Relaxed structures: Pm-3n Cr3Si(100) on P63/mmc Mg(10-10)

5 cells of Cr3Si(100) on 6 of Mg(10-10), with [011] along [1-210]; the film is strained by −0.5% and −0.5% in the plane and +0.4% along its normal. The learned potential PET-MAD placed the film on the substrate, for up to three pairs of terminations. DFT then relaxed up to 6 Å on each side of the interface, with the rest of the substrate held and the rest of the film rigid, and the same atoms of each slab alone.

The interface (90 Cr, 60 Mg and 30 Si atoms), relaxed in r2SCAN+rVV10:
180
Lattice="-6.2835 0 0 -3.1418 -15.7095 0 0 0 40.32" pbc="T T F"
Mg -6.287 -11.785 7.32
Mg -3.146 -11.785 7.32
Mg -6.288 -6.548 7.32
Mg -3.146 -6.548 7.32
Mg -6.287 -1.312 7.32
Mg -3.146 -1.312 7.32
Mg -7.858 -14.403 8.083
Mg -4.717 -14.403 8.083
Mg -7.858 -9.166 8.083
Mg -4.717 -9.166 8.083
Mg -4.717 -3.93 8.083
Mg -1.575 -3.93 8.083
Mg -7.857 -11.783 10.01
Mg -4.716 -11.783 10.01
Mg -4.716 -6.546 10.01
Mg -1.574 -6.546 10.01
Mg -4.716 -1.31 10.01
Mg -1.574 -1.31 10.01
Mg -6.285 -14.4 10.862
Mg -3.144 -14.4 10.862
Mg -6.285 -9.163 10.862
Mg -3.144 -9.163 10.862
Mg -6.285 -3.927 10.862
Mg -3.144 -3.927 10.862
Mg -6.284 -11.782 12.716
Mg -3.142 -11.782 12.716
Mg -6.284 -6.546 12.716
Mg -3.142 -6.546 12.716
Mg -6.284 -1.309 12.716
Mg -3.142 -1.309 12.716
Mg -7.854 -14.4 13.623
Mg -4.713 -14.4 13.623
Mg -7.854 -9.164 13.623
Mg -4.713 -9.164 13.623
Mg -4.713 -3.927 13.623
Mg -1.571 -3.927 13.623
Mg -1.598 -6.579 15.422
Mg -4.698 -6.502 15.426
Mg -4.693 -11.768 15.508
Mg -1.595 -1.311 15.506
Mg -7.843 -11.786 15.637
Mg -4.729 -1.296 15.642
Mg -6.212 -14.379 16.313
Mg -3.218 -14.41 16.314
Mg -3.214 -9.176 16.325
Mg -6.239 -9.142 16.269
Mg -6.34 -3.932 16.267
Mg -3.075 -3.899 16.323
Mg -6.298 -6.529 18.039
Mg -3.15 -6.525 18.141
Mg -3.081 -11.743 18.446
Mg -6.126 -11.589 18.421
Mg -6.444 -1.458 18.427
Mg -3.205 -1.312 18.453
Mg -7.859 -14.379 18.652
Mg -7.873 -9.081 18.711
Mg -4.711 -3.975 18.702
Mg -4.778 -8.724 19.175
Mg -1.522 -4.327 19.192
Mg -4.722 -14.367 19.254
Cr -2.316 -7.334 20.945
Si -6.335 -12.823 20.997
Si -3.116 -9.677 21.03
Si -6.295 -6.496 20.963
Cr -3.989 -5.666 20.951
Si -3.191 -3.322 21.025
Si -6.258 -0.183 20.997
Cr -7.085 -15.136 21.095
Cr -8.65 -13.577 21.085
Cr -4.028 -11.979 21.061
Cr -5.512 -10.493 21.113
Cr -0.801 -2.508 21.107
Cr -2.287 -1.017 21.069
Cr -7.058 -8.824 21.16
Cr -5.528 -4.171 21.16
Cr -4.726 -14.356 22.039
Cr -7.864 -11.232 22.004
Cr -4.721 -8.078 21.99
Cr -1.588 -4.92 21.995
Cr -4.728 -1.769 22.005
Si -3.154 -6.5 23.144
Si -3.158 -12.778 23.231
Cr -5.517 -12.006 23.241
Cr -3.942 -10.432 23.24
Cr -2.366 -8.851 23.236
Cr -7.082 -7.282 23.224
Cr -5.509 -5.716 23.225
Cr -3.942 -4.147 23.236
Cr -2.367 -2.566 23.24
Cr -0.793 -0.994 23.242
Si -3.152 -0.221 23.238
Cr -8.651 -15.134 23.25
Cr -7.085 -13.575 23.25
Si -6.29 -9.65 23.271
Si -6.304 -3.349 23.269
Cr -4.726 -14.353 24.276
Cr -7.873 -11.216 24.265
Cr -4.714 -8.058 24.252
Cr -1.596 -4.94 24.253
Cr -4.722 -1.783 24.266
Cr -7.078 -15.144 25.47
Cr -8.658 -13.563 25.469
Si -6.297 -12.78 25.463
Cr -3.936 -12.004 25.471
Cr -5.513 -10.421 25.476
Si -3.156 -9.639 25.457
Cr -7.082 -8.854 25.467
Cr -2.381 -7.273 25.452
Si -6.296 -6.499 25.453
Cr -3.928 -5.725 25.451
Cr -5.511 -4.145 25.467
Si -3.154 -3.359 25.457
Cr -0.796 -2.578 25.476
Cr -2.374 -0.995 25.473
Si -6.296 -0.218 25.463
Cr -4.726 -14.354 26.585
Cr -7.868 -11.213 26.585
Cr -4.726 -8.071 26.585
Cr -1.585 -4.929 26.585
Cr -4.726 -1.787 26.585
Cr -8.654 -15.139 27.706
Cr -7.08 -13.568 27.704
Si -3.155 -12.783 27.705
Cr -5.512 -11.997 27.706
Cr -3.938 -10.426 27.704
Si -6.296 -9.641 27.705
Cr -2.37 -8.855 27.706
Cr -7.08 -7.284 27.704
Si -3.155 -6.499 27.705
Cr -5.512 -5.713 27.706
Cr -3.938 -4.142 27.704
Si -6.296 -3.357 27.705
Cr -2.37 -2.571 27.706
Cr -0.796 -1 27.704
Si -3.155 -0.215 27.705
Cr -4.724 -14.355 28.772
Cr -7.866 -11.213 28.772
Cr -4.724 -8.072 28.772
Cr -1.583 -4.93 28.772
Cr -4.724 -1.788 28.772
Cr -7.077 -15.143 29.945
Cr -8.656 -13.564 29.944
Si -6.294 -12.783 29.907
Cr -3.935 -12.002 29.945
Cr -5.514 -10.422 29.944
Si -3.153 -9.641 29.907
Cr -7.077 -8.86 29.945
Cr -2.372 -7.28 29.944
Si -6.294 -6.499 29.907
Cr -3.935 -5.718 29.945
Cr -5.514 -4.138 29.944
Si -3.153 -3.357 29.907
Cr -0.793 -2.576 29.945
Cr -2.372 -0.996 29.944
Si -6.294 -0.215 29.907
Cr -4.725 -14.355 31.097
Cr -7.867 -11.213 31.097
Cr -4.725 -8.071 31.097
Cr -1.583 -4.929 31.097
Cr -4.725 -1.787 31.097
Cr -8.723 -15.209 32.159
Cr -7.013 -13.498 32.155
Si -3.154 -12.781 32.223
Cr -5.581 -12.067 32.159
Cr -3.871 -10.356 32.155
Si -6.296 -9.639 32.223
Cr -2.44 -8.925 32.159
Cr -7.013 -7.214 32.155
Si -3.154 -6.497 32.223
Cr -5.581 -5.783 32.159
Cr -3.871 -4.072 32.155
Si -6.296 -3.355 32.223
Cr -2.44 -2.641 32.159
Cr -0.729 -0.93 32.155
Si -3.154 -0.213 32.223
Cr -4.723 -14.354 33.111
Cr -7.865 -11.213 33.111
Cr -4.723 -8.071 33.111
Cr -1.582 -4.929 33.111
Cr -4.723 -1.787 33.111

The strained slab of Pm-3n Cr3Si(100) alone (90 Cr and 30 Si atoms), relaxed in r2SCAN+rVV10:
120
Lattice="-6.2835 0 0 -3.1418 -15.7095 0 0 0 25.6" pbc="T T F"
Si -6.305 -12.771 6.666
Si -3.163 -9.629 6.666
Si -6.305 -6.487 6.666
Si -3.163 -3.345 6.666
Si -6.305 -0.203 6.666
Cr -7.106 -15.114 6.922
Cr -8.646 -13.57 6.922
Cr -3.964 -11.972 6.922
Cr -5.504 -10.428 6.922
Cr -7.106 -8.83 6.922
Cr -2.363 -7.286 6.922
Cr -3.964 -5.689 6.922
Cr -5.504 -4.144 6.922
Cr -0.822 -2.547 6.922
Cr -2.362 -1.002 6.922
Cr -4.734 -14.342 7.739
Cr -7.876 -11.2 7.739
Cr -4.734 -8.058 7.739
Cr -1.592 -4.916 7.74
Cr -4.734 -1.774 7.74
Cr -8.67 -15.136 9
Cr -7.081 -13.547 9.001
Si -3.163 -12.771 9.036
Cr -5.528 -11.994 9
Cr -3.94 -10.406 9.001
Si -6.305 -9.629 9.036
Cr -2.386 -8.852 9
Cr -7.081 -7.264 9.001
Si -3.163 -6.487 9.036
Cr -5.528 -5.71 9
Cr -3.94 -4.122 9.001
Si -6.305 -3.345 9.036
Cr -2.386 -2.569 9
Cr -0.798 -0.98 9.001
Si -3.163 -0.203 9.036
Cr -4.734 -14.342 10.047
Cr -7.876 -11.2 10.047
Cr -4.734 -8.058 10.047
Cr -1.593 -4.916 10.047
Cr -4.734 -1.774 10.047
Cr -7.088 -15.129 11.248
Cr -8.663 -13.554 11.248
Si -6.305 -12.77 11.223
Cr -3.946 -11.987 11.248
Cr -5.521 -10.412 11.248
Si -3.163 -9.628 11.223
Cr -7.088 -8.845 11.248
Cr -2.38 -7.27 11.248
Si -6.305 -6.487 11.223
Cr -3.947 -5.704 11.248
Cr -5.521 -4.128 11.248
Si -3.163 -3.345 11.223
Cr -0.805 -2.562 11.248
Cr -2.38 -0.986 11.248
Si -6.305 -0.203 11.223
Cr -4.735 -14.342 12.357
Cr -7.876 -11.2 12.357
Cr -4.735 -8.058 12.357
Cr -1.593 -4.917 12.357
Cr -4.735 -1.775 12.357
Cr -8.662 -15.126 13.478
Cr -7.088 -13.556 13.476
Si -3.163 -12.771 13.477
Cr -5.52 -11.984 13.478
Cr -3.946 -10.414 13.476
Si -6.304 -9.629 13.477
Cr -2.379 -8.842 13.478
Cr -7.088 -7.272 13.476
Si -3.163 -6.487 13.477
Cr -5.52 -5.701 13.478
Cr -3.946 -4.13 13.476
Si -6.304 -3.345 13.477
Cr -2.379 -2.559 13.478
Cr -0.804 -0.988 13.476
Si -3.163 -0.203 13.477
Cr -4.732 -14.343 14.544
Cr -7.874 -11.201 14.544
Cr -4.732 -8.059 14.544
Cr -1.591 -4.918 14.544
Cr -4.732 -1.776 14.544
Cr -7.085 -15.131 15.717
Cr -8.664 -13.552 15.715
Si -6.303 -12.77 15.678
Cr -3.943 -11.989 15.717
Cr -5.522 -10.41 15.715
Si -3.161 -9.628 15.678
Cr -7.085 -8.847 15.717
Cr -2.381 -7.268 15.715
Si -6.303 -6.487 15.678
Cr -3.943 -5.705 15.717
Cr -5.522 -4.126 15.715
Si -3.161 -3.345 15.678
Cr -0.801 -2.564 15.717
Cr -2.381 -0.984 15.715
Si -6.303 -0.203 15.678
Cr -4.733 -14.342 16.869
Cr -7.875 -11.2 16.869
Cr -4.733 -8.059 16.869
Cr -1.591 -4.917 16.869
Cr -4.733 -1.775 16.869
Cr -8.731 -15.197 17.93
Cr -7.021 -13.486 17.927
Cr -5.59 -12.055 17.93
Cr -3.879 -10.344 17.927
Cr -2.448 -8.913 17.93
Cr -7.021 -7.202 17.927
Cr -5.59 -5.771 17.93
Cr -3.879 -4.06 17.927
Cr -2.448 -2.629 17.93
Cr -0.737 -0.918 17.927
Si -3.162 -12.769 17.994
Si -6.304 -9.627 17.994
Si -3.162 -6.485 17.994
Si -6.304 -3.343 17.994
Si -3.162 -0.201 17.994
Cr -4.731 -14.342 18.882
Cr -7.873 -11.2 18.882
Cr -4.731 -8.059 18.882
Cr -1.59 -4.917 18.882
Cr -4.731 -1.775 18.882

The interface (90 Cr, 60 Mg and 30 Si atoms), relaxed in r2SCAN+rVV10:
180
Lattice="-6.2835 0 0 -3.1418 -15.7095 0 0 0 38.4" pbc="T T F"
Mg -6.287 -11.785 6.566
Mg -3.146 -11.785 6.566
Mg -6.288 -6.548 6.566
Mg -3.146 -6.548 6.566
Mg -6.287 -1.312 6.566
Mg -3.146 -1.312 6.566
Mg -7.858 -14.403 7.33
Mg -4.717 -14.403 7.33
Mg -7.858 -9.166 7.33
Mg -4.717 -9.166 7.33
Mg -4.717 -3.93 7.33
Mg -1.575 -3.93 7.33
Mg -7.857 -11.783 9.257
Mg -4.716 -11.783 9.257
Mg -4.716 -6.546 9.257
Mg -1.574 -6.546 9.257
Mg -4.716 -1.31 9.257
Mg -1.574 -1.31 9.257
Mg -6.285 -14.4 10.108
Mg -3.144 -14.4 10.108
Mg -6.285 -9.163 10.108
Mg -3.144 -9.163 10.108
Mg -6.285 -3.927 10.108
Mg -3.144 -3.927 10.108
Mg -6.284 -11.782 11.963
Mg -3.142 -11.782 11.963
Mg -6.284 -6.546 11.963
Mg -3.142 -6.546 11.963
Mg -6.284 -1.309 11.963
Mg -3.142 -1.309 11.963
Mg -7.854 -14.4 12.869
Mg -4.713 -14.4 12.869
Mg -7.854 -9.164 12.869
Mg -4.713 -9.164 12.869
Mg -4.713 -3.927 12.869
Mg -1.571 -3.927 12.869
Mg -1.719 -1.305 14.439
Mg -1.512 -6.538 14.748
Mg -4.657 -11.767 14.799
Mg -7.778 -11.742 14.81
Mg -4.61 -6.585 14.802
Mg -4.701 -1.317 14.841
Mg -3.183 -14.368 15.504
Mg -6.301 -3.984 15.48
Mg -6.262 -9.108 15.598
Mg -3.106 -9.19 15.651
Mg -6.322 -14.318 15.825
Mg -3.166 -3.994 15.867
Mg -0.525 -1.326 16.859
Mg -8.693 -12.412 17.809
Mg -2.397 -6.644 17.839
Mg -5.475 -5.958 17.824
Mg -5.643 -11.731 17.937
Mg -8.073 -15.403 18.06
Mg -5.027 -3.05 18.082
Mg -7.776 -9.614 18.17
Mg -4.714 -8.813 18.154
Mg -1.319 -3.907 18.247
Mg -2.849 -1.535 18.245
Mg -4.616 -14.593 18.288
Cr -6.812 -13.785 19.73
Cr -3.586 -10.748 19.741
Cr -3.515 -4.522 19.687
Cr -0.441 -1.321 19.654
Cr -6.751 -7.575 19.754
Cr -7.55 -11.513 20.539
Si -5.181 -12.29 20.598
Cr -5.941 -9.911 20.563
Si -5.166 -6.003 20.59
Cr -1.238 -5.249 20.637
Si -2.042 -2.848 20.623
Si -8.328 -15.428 20.673
Cr -2.864 -13.106 20.674
Si -2.035 -9.149 20.677
Cr -2.849 -6.83 20.722
Cr -5.971 -3.671 20.692
Cr -4.388 -2.05 20.666
Cr -2.814 -0.465 20.699
Cr -4.35 -8.329 20.81
Cr -4.361 -14.609 20.877
Cr -6.744 -13.848 21.812
Cr -3.611 -10.717 21.812
Cr -6.73 -7.577 21.819
Cr -3.607 -4.431 21.784
Cr -0.465 -1.292 21.791
Cr -4.396 -13.062 22.947
Si -8.314 -12.278 22.903
Cr -5.958 -11.501 22.909
Cr -7.529 -9.934 22.921
Si -5.182 -9.157 22.941
Cr -4.393 -6.782 22.945
Si -2.031 -5.996 22.925
Cr -5.953 -5.22 22.923
Cr -1.244 -3.647 22.917
Si -5.172 -2.858 22.921
Cr -2.816 -2.081 22.918
Cr -4.394 -0.505 22.933
Si -5.186 -15.442 22.976
Cr -9.096 -14.638 22.961
Cr -2.81 -8.359 22.958
Cr -6.749 -13.849 24.091
Cr -3.6 -10.717 24.09
Cr -6.745 -7.572 24.091
Cr -3.601 -4.427 24.079
Cr -0.459 -1.296 24.08
Si -8.314 -15.428 25.182
Cr -4.389 -14.642 25.183
Cr -2.814 -13.071 25.181
Si -5.173 -12.286 25.182
Cr -7.53 -11.5 25.183
Cr -5.956 -9.929 25.181
Si -2.031 -9.144 25.182
Cr -4.389 -8.358 25.183
Cr -2.814 -6.787 25.181
Si -5.173 -6.002 25.182
Cr -1.247 -5.216 25.183
Cr -5.956 -3.645 25.181
Si -2.031 -2.86 25.182
Cr -4.389 -2.074 25.183
Cr -2.814 -0.503 25.181
Cr -6.744 -13.856 26.302
Cr -3.602 -10.714 26.302
Cr -6.744 -7.573 26.302
Cr -3.602 -4.431 26.302
Cr -0.46 -1.289 26.302
Si -5.172 -15.427 27.409
Cr -9.105 -14.635 27.407
Cr -4.381 -13.077 27.407
Si -8.314 -12.285 27.409
Cr -5.964 -11.493 27.407
Cr -7.523 -9.935 27.407
Si -5.172 -9.143 27.409
Cr -2.822 -8.351 27.407
Cr -4.381 -6.793 27.407
Si -2.03 -6.001 27.409
Cr -5.964 -5.21 27.407
Cr -1.239 -3.651 27.407
Si -5.172 -2.859 27.409
Cr -2.822 -2.068 27.407
Cr -4.381 -0.509 27.407
Cr -6.744 -13.856 28.559
Cr -3.602 -10.714 28.559
Cr -6.744 -7.573 28.559
Cr -3.602 -4.431 28.559
Cr -0.46 -1.289 28.559
Si -8.314 -15.426 29.593
Cr -4.405 -14.659 29.639
Cr -2.798 -13.052 29.638
Si -5.173 -12.284 29.593
Cr -7.547 -11.517 29.639
Cr -5.94 -9.91 29.638
Si -2.031 -9.142 29.593
Cr -4.405 -8.375 29.639
Cr -2.798 -6.768 29.638
Si -5.173 -6 29.593
Cr -1.264 -5.233 29.639
Cr -5.94 -3.626 29.638
Si -2.031 -2.858 29.593
Cr -4.405 -2.091 29.639
Cr -2.798 -0.484 29.638
Cr -6.741 -13.855 30.918
Cr -3.6 -10.713 30.918
Cr -6.741 -7.571 30.918
Cr -3.6 -4.429 30.918
Cr -0.458 -1.287 30.918
Cr -9.144 -14.6 31.692
Cr -4.343 -13.118 31.69
Cr -6.003 -11.458 31.692
Cr -7.485 -9.976 31.69
Cr -2.861 -8.316 31.692
Cr -4.343 -6.835 31.69
Cr -6.003 -5.175 31.692
Cr -1.202 -3.693 31.69
Cr -2.861 -2.033 31.692
Cr -4.343 -0.551 31.69
Si -5.173 -15.427 31.93
Si -8.315 -12.285 31.93
Si -5.173 -9.143 31.93
Si -2.032 -6.001 31.93
Si -5.174 -2.86 31.93

The strained slab of Pm-3n Cr3Si(100) alone (90 Cr and 30 Si atoms), relaxed in r2SCAN+rVV10:
120
Lattice="-6.2835 0 0 -3.1418 -15.7095 0 0 0 25.6" pbc="T T F"
Cr -6.831 -13.784 6.691
Cr -3.46 -10.858 6.676
Cr -6.91 -7.425 6.673
Cr -3.547 -4.489 6.696
Cr -0.435 -1.318 6.679
Si -8.32 -15.441 7.546
Si -5.176 -12.288 7.548
Si -5.173 -6.016 7.549
Si -2.033 -2.854 7.544
Si -2.032 -9.15 7.551
Cr -4.404 -14.657 7.721
Cr -2.8 -13.067 7.72
Cr -7.55 -11.526 7.721
Cr -5.955 -9.929 7.72
Cr -4.393 -8.375 7.719
Cr -2.802 -6.772 7.72
Cr -1.267 -5.227 7.721
Cr -5.945 -3.645 7.723
Cr -4.403 -2.101 7.717
Cr -2.813 -0.492 7.718
Cr -3.61 -10.721 8.745
Cr -6.742 -7.577 8.742
Cr -0.466 -1.295 8.747
Cr -6.745 -13.864 8.756
Cr -3.606 -4.434 8.762
Si -5.174 -15.438 9.924
Cr -9.093 -14.657 9.875
Cr -4.403 -13.072 9.876
Si -8.32 -12.287 9.934
Cr -5.95 -11.514 9.876
Cr -7.539 -9.923 9.876
Si -5.176 -9.149 9.917
Cr -2.814 -8.376 9.876
Cr -4.401 -6.784 9.877
Si -2.029 -6.014 9.933
Cr -5.949 -5.227 9.877
Cr -1.262 -3.643 9.875
Si -5.18 -2.858 9.928
Cr -2.812 -2.09 9.874
Cr -4.398 -0.498 9.873
Cr -3.611 -10.714 11.05
Cr -6.741 -7.585 11.049
Cr -6.745 -13.866 11.053
Cr -3.607 -4.434 11.053
Cr -0.465 -1.293 11.054
Si -8.318 -15.434 12.146
Cr -4.392 -14.648 12.147
Cr -2.818 -13.077 12.145
Si -5.176 -12.292 12.146
Cr -7.534 -11.506 12.147
Cr -5.96 -9.935 12.145
Si -2.035 -9.15 12.146
Cr -4.392 -8.364 12.147
Cr -2.818 -6.793 12.145
Si -5.176 -6.008 12.146
Cr -1.251 -5.222 12.147
Cr -5.96 -3.651 12.145
Si -2.035 -2.866 12.146
Cr -4.392 -2.08 12.147
Cr -2.818 -0.509 12.145
Cr -6.747 -13.862 13.266
Cr -3.606 -10.72 13.266
Cr -6.747 -7.579 13.266
Cr -3.606 -4.437 13.266
Cr -0.464 -1.295 13.266
Si -5.176 -15.433 14.373
Cr -9.109 -14.641 14.372
Cr -4.385 -13.083 14.371
Si -8.318 -12.291 14.373
Cr -5.967 -11.499 14.372
Cr -7.526 -9.941 14.371
Si -5.176 -9.149 14.373
Cr -2.826 -8.357 14.372
Cr -4.385 -6.799 14.371
Si -2.034 -6.007 14.373
Cr -5.967 -5.216 14.372
Cr -1.243 -3.657 14.371
Si -5.176 -2.865 14.373
Cr -2.826 -2.074 14.372
Cr -4.385 -0.515 14.371
Cr -6.748 -13.862 15.523
Cr -3.606 -10.72 15.523
Cr -6.748 -7.579 15.523
Cr -3.606 -4.437 15.523
Cr -0.464 -1.295 15.523
Si -8.318 -15.432 16.557
Cr -4.409 -14.665 16.603
Cr -2.802 -13.058 16.602
Si -5.176 -12.29 16.557
Cr -7.551 -11.523 16.603
Cr -5.944 -9.916 16.602
Si -2.034 -9.148 16.557
Cr -4.409 -8.381 16.603
Cr -2.802 -6.774 16.602
Si -5.176 -6.006 16.557
Cr -1.267 -5.239 16.603
Cr -5.944 -3.632 16.602
Si -2.034 -2.864 16.557
Cr -4.409 -2.097 16.603
Cr -2.802 -0.49 16.602
Cr -6.745 -13.861 17.882
Cr -3.603 -10.719 17.882
Cr -6.745 -7.577 17.882
Cr -3.603 -4.435 17.882
Cr -0.462 -1.293 17.882
Cr -9.148 -14.606 18.656
Cr -4.347 -13.124 18.654
Cr -6.006 -11.464 18.656
Cr -7.489 -9.982 18.654
Cr -2.865 -8.322 18.656
Cr -4.347 -6.84 18.654
Cr -6.006 -5.181 18.656
Cr -1.205 -3.699 18.654
Cr -2.865 -2.039 18.656
Cr -4.347 -0.557 18.654
Si -5.177 -15.433 18.895
Si -8.319 -12.291 18.895
Si -5.177 -9.149 18.895
Si -2.035 -6.008 18.895
Si -5.177 -2.866 18.895
